Relaxed point defects in HgGa4As4Se (R3m)

Each is one defect in a periodic cell, named by the atoms that it adds and removes. Nearby atoms may have rearranged, and its site needn't be the most stable one. Unless it was free, the lattice is the bulk crystal's, which may come from another functional.

One Hg vacancy (As28Ga28Hg6Se7), relaxed in r2SCAN+rVV10:
69
Lattice="8.0518 6.9731 0 -10.0648 3.4866 0 -20.1296 4.6487 16.7884" pbc="T T T"
As -10.059 3.489 2.218
As -6.061 3.481 2.518
As -1.997 3.469 2.517
As -8.077 6.958 2.517
As -4.019 6.996 2.519
As -0.001 7.001 2.517
As 4.051 6.957 2.518
Ga -4.026 2.323 3.288
Ga -8.155 2.392 3.279
Ga -10.069 5.687 3.279
Ga -6.039 5.817 3.288
Ga -2.009 5.812 3.289
Ga -8.05 9.299 3.278
Ga -3.907 9.362 3.276
As -8.059 2.327 5.759
As -14.094 5.809 5.761
As -10.066 5.802 5.758
As -6.04 5.813 5.762
As -12.079 9.295 5.763
As -8.054 9.296 5.753
As -4.018 9.304 5.758
Ga -8.054 4.648 6.575
Ga -12.074 4.651 6.579
Ga -14.093 8.135 6.575
Ga -10.065 8.129 6.565
Ga -6.031 8.143 6.562
Ga -2.011 8.14 6.576
Ga -8.056 11.624 6.566
As -16.101 4.644 9.035
As -12.075 4.656 9.044
As -18.113 8.135 9.039
As -14.096 8.135 9.04
As -10.064 8.134 9.031
As -6.034 8.14 9.03
As -12.077 11.621 9.04
Ga -8.047 6.977 9.846
Ga -20.126 6.976 9.854
Ga -16.105 6.966 9.859
Ga -12.078 6.986 9.86
Ga -14.09 10.461 9.855
Ga -10.06 10.459 9.854
Ga -6.029 10.462 9.857
As -24.147 6.973 12.319
As -20.126 6.964 12.311
As -16.104 6.97 12.321
As -12.075 6.983 12.322
As -18.112 10.463 12.303
As -14.08 10.466 12.311
As -10.071 10.466 12.31
Ga -14.084 5.814 13.121
Ga -20.124 9.294 13.107
Ga -16.093 9.304 13.109
Ga -18.118 12.792 13.108
Ga -18.106 5.818 13.171
Ga -12.072 9.298 13.172
Ga -14.092 12.789 13.167
Se -21.86 5.617 15.535
Se -18.432 5.648 15.535
Se -16.13 9.234 15.511
Se -24.164 9.29 15.527
Se -20.176 9.337 15.509
Se -18.064 12.787 15.511
Se -22.134 13.127 15.541
Hg -22.166 7.931 16.755
Hg -18.178 7.987 16.756
Hg -26.344 8.236 16.756
Hg -15.957 11.64 16.755
Hg -23.984 11.698 16.756
Hg -20.235 11.733 16.754

Ge in place of one As atom (As63Ga64GeHg16Se16, charge -1), relaxed in r2SCAN+rVV10:
160
Lattice="-16.1037 0 0 -8.0518 -13.9462 0 -8.0518 4.6487 16.7884" pbc="T T T"
Hg -12.046 -13.931 0.041
Hg -22.145 -10.495 0.04
Hg -18.126 -10.468 0.03
Hg -14.084 -10.465 0.03
Hg -10.061 -10.495 0.043
Hg -20.13 -6.976 0.028
Hg -16.106 -6.966 0.03
Hg -12.083 -6.976 0.029
Hg -8.053 -6.982 0.031
Hg -18.091 -3.466 0.039
Hg -14.127 -3.469 0.041
Hg -10.075 -3.485 0.031
Hg -6.035 -3.483 0.031
Hg -12.112 0.008 0.04
Hg -8.053 0.001 0.028
Hg -16.103 0.006 0.14
As -18.122 -10.459 2.565
As -14.089 -10.463 2.565
As -10.055 -10.452 2.578
As -22.146 -10.447 2.575
As -20.135 -6.974 2.564
As -16.105 -6.966 2.566
As -12.082 -6.973 2.565
As -8.058 -6.974 2.566
As -18.139 -3.49 2.575
As -14.081 -3.487 2.576
As -10.068 -3.484 2.565
As -6.046 -3.486 2.565
Ge -16.109 -0.001 2.616
As -12.075 -0.012 2.575
As -8.052 -0.001 2.564
As -4.031 -0.01 2.576
Ga -24.149 -11.659 3.34
Ga -20.139 -11.627 3.339
Ga -16.107 -11.619 3.342
Ga -12.068 -11.624 3.341
Ga -22.143 -8.134 3.346
Ga -18.119 -8.133 3.342
Ga -14.097 -8.135 3.342
Ga -10.077 -8.138 3.345
Ga -20.136 -4.654 3.346
Ga -12.086 -4.653 3.344
Ga -16.11 -4.634 3.34
Ga -8.058 -4.648 3.342
Ga -10.066 -1.154 3.344
Ga -6.041 -1.154 3.343
Ga -18.087 -1.147 3.337
Ga -14.125 -1.142 3.337
As -24.155 -11.604 5.803
As -20.131 -11.625 5.796
As -16.103 -11.619 5.795
As -12.076 -11.622 5.798
As -22.138 -8.135 5.801
As -18.115 -8.138 5.795
As -14.093 -8.135 5.795
As -10.067 -8.136 5.802
As -20.13 -4.652 5.802
As -12.078 -4.65 5.8
As -16.103 -4.646 5.797
As -8.053 -4.647 5.796
As -18.132 -1.17 5.801
As -14.076 -1.169 5.802
As -10.062 -1.161 5.8
As -6.04 -1.159 5.799
Ga -24.153 -9.296 6.607
Ga -20.126 -9.302 6.598
Ga -16.103 -9.297 6.601
Ga -12.081 -9.299 6.598
Ga -22.143 -5.811 6.597
Ga -18.112 -5.812 6.596
Ga -14.093 -5.81 6.598
Ga -10.064 -5.812 6.596
Ga -20.129 -2.325 6.606
Ga -16.103 -2.313 6.589
Ga -12.078 -2.323 6.606
Ga -8.05 -2.323 6.598
Ga -18.108 1.158 6.593
Ga -14.099 1.158 6.593
Ga -10.065 1.165 6.597
Ga -6.037 1.167 6.598
As -20.133 -9.297 9.046
As -16.105 -9.296 9.049
As -12.076 -9.297 9.046
As -22.148 -5.807 9.044
As -18.118 -5.809 9.044
As -14.091 -5.808 9.046
As -10.062 -5.806 9.043
As -16.103 -2.324 9.04
As -8.053 -2.328 9.045
As -18.116 1.162 9.044
As -14.091 1.162 9.044
As -10.065 1.163 9.046
As -6.037 1.163 9.046
As -24.156 -9.29 9.054
As -20.133 -2.327 9.053
As -12.075 -2.325 9.052
Ga -26.168 -10.46 9.845
Ga -22.145 -10.46 9.845
Ga -18.12 -10.458 9.847
Ga -14.091 -10.457 9.847
Ga -20.135 -6.969 9.838
Ga -16.106 -6.968 9.847
Ga -12.075 -6.969 9.837
Ga -18.115 -3.483 9.845
Ga -14.093 -3.483 9.846
Ga -20.128 0.001 9.846
Ga -16.104 0 9.843
Ga -12.08 0.002 9.847
Ga -8.052 -0.001 9.839
Ga -24.158 -6.968 9.854
Ga -22.145 -3.485 9.854
Ga -10.065 -3.484 9.854
As -26.165 -10.462 12.294
As -22.137 -10.462 12.294
As -18.113 -10.46 12.291
As -14.085 -10.462 12.291
As -24.151 -6.972 12.3
As -20.127 -6.974 12.282
As -16.099 -6.974 12.291
As -12.071 -6.974 12.281
As -22.139 -3.49 12.301
As -18.111 -3.491 12.294
As -14.086 -3.49 12.295
As -10.058 -3.489 12.301
As -20.125 -0.002 12.295
As -16.098 -0.003 12.292
As -12.071 0 12.295
As -8.047 -0.002 12.283
Ga -26.165 -8.136 13.076
Ga -22.136 -8.136 13.077
Ga -18.119 -8.131 13.078
Ga -14.08 -8.133 13.075
Ga -20.124 -4.653 13.078
Ga -16.098 -4.652 13.083
Ga -12.072 -4.654 13.077
Ga -24.15 -4.65 13.089
Ga -22.14 -1.162 13.078
Ga -18.111 -1.166 13.074
Ga -14.084 -1.165 13.074
Ga -10.056 -1.162 13.077
Ga -20.126 2.323 13.082
Ga -16.099 2.321 13.074
Ga -12.072 2.325 13.082
Ga -8.048 2.318 13.078
Se -30.211 -8.144 15.457
Se -26.175 -8.142 15.477
Se -22.135 -8.139 15.479
Se -18.095 -8.143 15.459
Se -16.101 -4.653 15.483
Se -28.188 -4.649 15.479
Se -24.155 -4.647 15.49
Se -20.117 -4.65 15.48
Se -22.141 -1.151 15.48
Se -18.114 -1.16 15.477
Se -14.091 -1.157 15.477
Se -26.17 -1.149 15.479
Se -20.137 2.326 15.483
Se -16.105 2.324 15.477
Se -12.074 2.332 15.482
Se -24.157 2.355 15.459

Ge in place of one As atom (As63Ga64GeHg16Se16, charge +1), relaxed in r2SCAN+rVV10:
160
Lattice="-16.1037 0 0 -8.0518 -13.9462 0 -8.0518 4.6487 16.7884" pbc="T T T"
Hg -12.039 -13.933 0.02
Hg -22.138 -10.487 0.026
Hg -18.11 -10.458 0.025
Hg -14.077 -10.458 0.024
Hg -10.052 -10.504 0.026
Hg -20.12 -6.976 0.018
Hg -16.094 -6.968 0.025
Hg -12.072 -6.982 0.021
Hg -8.047 -6.983 0.021
Hg -18.089 -3.474 0.024
Hg -14.105 -3.477 0.028
Hg -10.064 -3.489 0.022
Hg -6.029 -3.487 0.017
Hg -12.083 0.006 0.03
Hg -8.04 0.002 0.018
Hg -16.062 -0.009 0.12
As -20.136 -6.978 2.548
As -8.051 -6.975 2.55
As -6.032 -3.489 2.545
As -8.056 0.002 2.546
As -4.027 -0.003 2.548
As -22.161 -10.469 2.555
As -18.128 -10.466 2.554
As -14.092 -10.464 2.553
As -10.064 -10.445 2.556
As -16.108 -6.977 2.555
As -12.078 -6.977 2.553
As -18.116 -3.477 2.553
As -14.084 -3.497 2.559
As -10.068 -3.495 2.551
Ge -16.095 0.005 2.588
As -12.085 -0.011 2.558
Ga -24.19 -11.662 3.345
Ga -20.153 -11.634 3.34
Ga -16.114 -11.623 3.339
Ga -12.079 -11.626 3.336
Ga -22.156 -8.151 3.337
Ga -18.129 -8.141 3.338
Ga -14.098 -8.139 3.337
Ga -10.077 -8.136 3.339
Ga -20.133 -4.657 3.34
Ga -16.113 -4.65 3.341
Ga -12.092 -4.663 3.339
Ga -8.057 -4.655 3.336
Ga -14.134 -1.181 3.342
Ga -10.076 -1.175 3.339
Ga -6.052 -1.17 3.342
Ga -18.108 -1.156 3.351
As -24.156 -11.607 5.799
As -20.128 -11.624 5.788
As -16.102 -11.621 5.785
As -12.078 -11.62 5.784
As -22.138 -8.134 5.783
As -18.115 -8.136 5.784
As -14.089 -8.134 5.784
As -10.063 -8.131 5.787
As -12.072 -4.65 5.787
As -8.046 -4.651 5.78
As -20.127 -4.649 5.784
As -16.101 -4.646 5.79
As -18.123 -1.169 5.794
As -14.075 -1.172 5.793
As -10.062 -1.163 5.786
As -6.037 -1.163 5.787
Ga -24.156 -9.292 6.594
Ga -20.129 -9.299 6.586
Ga -16.103 -9.296 6.588
Ga -12.078 -9.296 6.587
Ga -22.143 -5.813 6.591
Ga -18.115 -5.812 6.585
Ga -14.09 -5.81 6.587
Ga -10.063 -5.811 6.59
Ga -20.134 -2.329 6.599
Ga -16.1 -2.32 6.592
Ga -12.075 -2.33 6.598
Ga -8.054 -2.33 6.587
Ga -18.116 1.161 6.584
Ga -14.097 1.156 6.581
Ga -10.065 1.162 6.587
Ga -6.038 1.163 6.587
As -24.152 -9.301 9.038
As -20.125 -9.302 9.032
As -16.098 -9.303 9.034
As -12.073 -9.301 9.033
As -22.141 -5.815 9.035
As -18.112 -5.813 9.031
As -14.084 -5.813 9.033
As -10.056 -5.814 9.034
As -20.126 -2.33 9.042
As -16.1 -2.328 9.038
As -12.073 -2.329 9.042
As -8.046 -2.334 9.032
As -18.112 1.16 9.03
As -14.09 1.159 9.029
As -10.061 1.154 9.033
As -6.035 1.153 9.032
Ga -26.166 -10.463 9.835
Ga -22.139 -10.464 9.832
Ga -18.114 -10.465 9.829
Ga -14.085 -10.467 9.829
Ga -24.152 -6.977 9.836
Ga -20.127 -6.976 9.825
Ga -16.101 -6.975 9.827
Ga -12.071 -6.975 9.827
Ga -22.139 -3.491 9.837
Ga -18.112 -3.49 9.835
Ga -14.089 -3.49 9.835
Ga -10.064 -3.49 9.834
Ga -20.124 -0.002 9.833
Ga -16.102 -0.002 9.833
Ga -12.079 -0.001 9.832
Ga -8.049 -0.009 9.829
As -26.159 -10.466 12.286
As -22.132 -10.467 12.284
As -18.107 -10.469 12.277
As -14.083 -10.47 12.277
As -24.146 -6.983 12.288
As -20.121 -6.982 12.273
As -16.094 -6.983 12.275
As -12.068 -6.981 12.275
As -22.136 -3.498 12.288
As -18.107 -3.497 12.287
As -14.082 -3.496 12.286
As -10.055 -3.496 12.286
As -20.121 -0.009 12.285
As -16.094 -0.008 12.285
As -12.07 -0.006 12.284
As -8.044 -0.013 12.276
Ga -26.164 -8.143 13.065
Ga -22.131 -8.144 13.065
Ga -18.113 -8.142 13.061
Ga -14.081 -8.144 13.058
Ga -24.15 -4.659 13.069
Ga -20.123 -4.661 13.064
Ga -16.096 -4.662 13.065
Ga -12.071 -4.66 13.062
Ga -22.137 -1.171 13.063
Ga -18.109 -1.172 13.065
Ga -14.083 -1.171 13.066
Ga -10.059 -1.169 13.063
Ga -20.123 2.317 13.064
Ga -16.095 2.316 13.065
Ga -12.068 2.318 13.066
Ga -8.045 2.309 13.061
Se -18.076 -8.159 15.451
Se -30.194 -8.147 15.45
Se -26.166 -8.136 15.474
Se -22.126 -8.136 15.473
Se -28.18 -4.655 15.47
Se -20.111 -4.658 15.47
Se -16.097 -4.658 15.472
Se -24.148 -4.649 15.477
Se -26.162 -1.156 15.47
Se -22.133 -1.16 15.47
Se -18.109 -1.164 15.471
Se -14.084 -1.165 15.473
Se -24.149 2.34 15.452
Se -20.127 2.326 15.471
Se -16.098 2.326 15.472
Se -12.066 2.329 15.473

Ge in place of one As atom (As63Ga64GeHg16Se16, atomic moments summing to 0.7 μB), relaxed in r2SCAN+rVV10:
160
Lattice="-16.1037 0 0 -8.0518 -13.9462 0 -8.0518 4.6487 16.7884" pbc="T T T"
Hg -12.043 -13.928 0.036
Hg -22.142 -10.488 0.039
Hg -18.117 -10.459 0.032
Hg -14.08 -10.457 0.032
Hg -10.056 -10.497 0.038
Hg -20.125 -6.973 0.028
Hg -16.1 -6.962 0.032
Hg -12.077 -6.975 0.03
Hg -8.05 -6.978 0.031
Hg -18.09 -3.466 0.037
Hg -14.117 -3.468 0.039
Hg -10.069 -3.484 0.031
Hg -6.032 -3.482 0.028
Hg -12.097 0.01 0.04
Hg -8.047 0.004 0.027
Hg -16.08 -0.003 0.14
As -22.157 -10.453 2.571
As -18.127 -10.459 2.565
As -14.091 -10.46 2.564
As -10.06 -10.443 2.571
As -20.136 -6.971 2.562
As -16.107 -6.968 2.566
As -12.08 -6.97 2.565
As -8.055 -6.968 2.563
As -18.127 -3.476 2.569
As -14.085 -3.484 2.573
As -10.069 -3.484 2.563
As -6.038 -3.481 2.559
Ge -16.105 0.009 2.611
As -12.079 -0.006 2.57
As -8.055 0.007 2.559
As -4.034 0 2.566
Ga -20.149 -11.626 3.343
Ga -16.112 -11.616 3.344
Ga -12.074 -11.619 3.342
Ga -22.15 -8.137 3.344
Ga -18.123 -8.133 3.342
Ga -14.096 -8.134 3.343
Ga -10.075 -8.132 3.345
Ga -20.134 -4.65 3.344
Ga -12.09 -4.652 3.344
Ga -16.112 -4.638 3.343
Ga -8.057 -4.645 3.342
Ga -14.129 -1.154 3.346
Ga -10.071 -1.16 3.345
Ga -6.049 -1.158 3.347
Ga -18.102 -1.145 3.348
Ga -24.173 -11.653 3.352
As -24.155 -11.603 5.81
As -20.128 -11.621 5.795
As -16.103 -11.618 5.793
As -12.078 -11.619 5.794
As -22.138 -8.13 5.795
As -18.114 -8.134 5.792
As -14.091 -8.132 5.793
As -10.065 -8.129 5.798
As -20.128 -4.648 5.794
As -16.102 -4.644 5.796
As -12.076 -4.647 5.796
As -8.049 -4.646 5.791
As -18.129 -1.169 5.801
As -14.076 -1.171 5.802
As -10.062 -1.16 5.796
As -6.038 -1.16 5.796
Ga -24.153 -9.291 6.604
Ga -20.126 -9.297 6.593
Ga -16.103 -9.295 6.595
Ga -12.079 -9.295 6.593
Ga -22.142 -5.809 6.595
Ga -18.114 -5.809 6.592
Ga -14.091 -5.808 6.595
Ga -10.063 -5.807 6.594
Ga -20.132 -2.326 6.605
Ga -16.103 -2.315 6.593
Ga -12.074 -2.325 6.605
Ga -8.051 -2.324 6.593
Ga -18.113 1.161 6.589
Ga -14.095 1.158 6.589
Ga -10.064 1.165 6.593
Ga -6.038 1.166 6.593
As -24.154 -9.293 9.049
As -20.129 -9.297 9.04
As -16.101 -9.297 9.042
As -12.074 -9.296 9.04
As -22.145 -5.808 9.042
As -18.116 -5.808 9.039
As -14.087 -5.808 9.042
As -10.058 -5.807 9.041
As -16.101 -2.323 9.042
As -12.074 -2.324 9.05
As -8.05 -2.328 9.04
As -18.113 1.165 9.038
As -14.091 1.164 9.038
As -10.063 1.161 9.041
As -6.036 1.161 9.04
As -20.13 -2.325 9.051
Ga -26.167 -10.459 9.842
Ga -22.142 -10.459 9.841
Ga -18.117 -10.459 9.838
Ga -14.087 -10.459 9.837
Ga -24.155 -6.97 9.847
Ga -20.131 -6.97 9.832
Ga -16.103 -6.969 9.837
Ga -12.073 -6.969 9.833
Ga -22.143 -3.485 9.847
Ga -18.114 -3.484 9.841
Ga -14.09 -3.484 9.842
Ga -10.064 -3.484 9.845
Ga -20.125 0.004 9.841
Ga -16.102 0.002 9.839
Ga -12.079 0.004 9.84
Ga -8.05 -0.002 9.833
As -26.162 -10.462 12.293
As -22.134 -10.462 12.292
As -18.11 -10.463 12.285
As -14.083 -10.464 12.283
As -24.148 -6.976 12.297
As -20.123 -6.977 12.279
As -16.097 -6.976 12.283
As -12.07 -6.976 12.279
As -22.138 -3.491 12.297
As -18.109 -3.493 12.292
As -14.083 -3.491 12.292
As -10.056 -3.491 12.295
As -20.123 -0.003 12.292
As -16.096 -0.004 12.29
As -12.071 -0.001 12.291
As -8.045 -0.005 12.28
Ga -26.165 -8.138 13.072
Ga -22.133 -8.138 13.073
Ga -18.115 -8.136 13.072
Ga -14.081 -8.137 13.066
Ga -24.15 -4.653 13.082
Ga -20.124 -4.656 13.073
Ga -16.096 -4.656 13.076
Ga -12.071 -4.655 13.072
Ga -22.139 -1.164 13.073
Ga -18.11 -1.167 13.072
Ga -14.083 -1.166 13.072
Ga -10.057 -1.163 13.072
Ga -20.125 2.322 13.076
Ga -16.097 2.321 13.072
Ga -12.069 2.323 13.076
Ga -8.045 2.316 13.069
Se -30.204 -8.143 15.455
Se -26.171 -8.136 15.479
Se -22.13 -8.135 15.48
Se -18.082 -8.15 15.459
Se -16.098 -4.651 15.481
Se -28.185 -4.65 15.478
Se -24.151 -4.644 15.487
Se -20.114 -4.65 15.478
Se -22.136 -1.151 15.478
Se -18.111 -1.158 15.477
Se -14.087 -1.158 15.478
Se -26.166 -1.149 15.478
Se -20.132 2.33 15.481
Se -16.101 2.328 15.478
Se -12.07 2.335 15.481
Se -24.153 2.352 15.457

One Se vacancy (As28Ga28Hg7Se6), relaxed in r2SCAN+rVV10:
69
Lattice="8.0518 6.9731 0 -10.0648 3.4866 0 -20.1296 4.6487 16.7884" pbc="T T T"
Hg -6.09 3.399 0.013
Hg -1.911 3.486 0.028
Hg 1.995 3.531 0.041
Hg -4.03 7.015 0.005
Hg 3.94 7.187 0.012
Hg -1.928 10.205 0.045
As -0.002 6.946 2.175
As -10.053 3.461 2.571
As -6.06 3.475 2.558
As -1.984 3.531 2.582
As -8.071 7.019 2.587
As -4.016 6.967 2.551
As 4.009 6.985 2.552
Ga -4.021 2.337 3.318
Ga -10.061 5.798 3.334
Ga -6.039 5.814 3.313
Ga -1.904 5.9 3.29
Ga -0.001 9.159 3.264
Ga -4.043 9.296 3.327
Ga -8.161 9.392 3.29
As -8.053 2.309 5.752
As -14.089 5.833 5.789
As -10.067 5.819 5.798
As -6.048 5.822 5.783
As -12.069 9.326 5.769
As -8.063 9.319 5.765
As -4.033 9.306 5.795
Ga -8.054 4.636 6.571
Ga -12.084 4.658 6.597
Ga -14.08 8.161 6.58
Ga -10.068 8.159 6.588
Ga -6.056 8.151 6.584
Ga -2.01 8.155 6.608
Ga -8.058 11.634 6.593
As -18.116 8.144 9.042
As -16.107 4.667 9.054
As -12.092 4.662 9.061
As -6.049 8.146 9.055
As -14.087 8.162 9.051
As -10.072 8.161 9.051
As -12.083 11.657 9.077
Ga -8.07 6.981 9.847
Ga -20.134 7.02 9.88
Ga -16.097 6.992 9.859
Ga -12.074 6.986 9.854
Ga -14.093 10.483 9.875
Ga -10.071 10.486 9.876
Ga -6.055 10.467 9.873
As -24.169 6.99 12.335
As -16.098 6.997 12.319
As -12.092 7.012 12.328
As -18.121 10.499 12.322
As -14.1 10.493 12.34
As -10.075 10.48 12.334
As -20.135 7.035 12.369
Ga -18.116 5.838 13.101
Ga -14.091 5.825 13.117
Ga -16.117 9.319 13.111
Ga -20.136 9.368 13.14
Ga -14.099 12.821 13.127
Ga -12.099 9.334 13.158
Ga -18.12 12.818 13.172
Se -22.042 5.804 15.537
Se -18.162 5.871 15.513
Se -24.133 9.241 15.525
Se -16.141 9.381 15.519
Se -21.962 12.547 15.534
Se -18.389 12.628 15.55
Hg -20.123 10.226 15.766
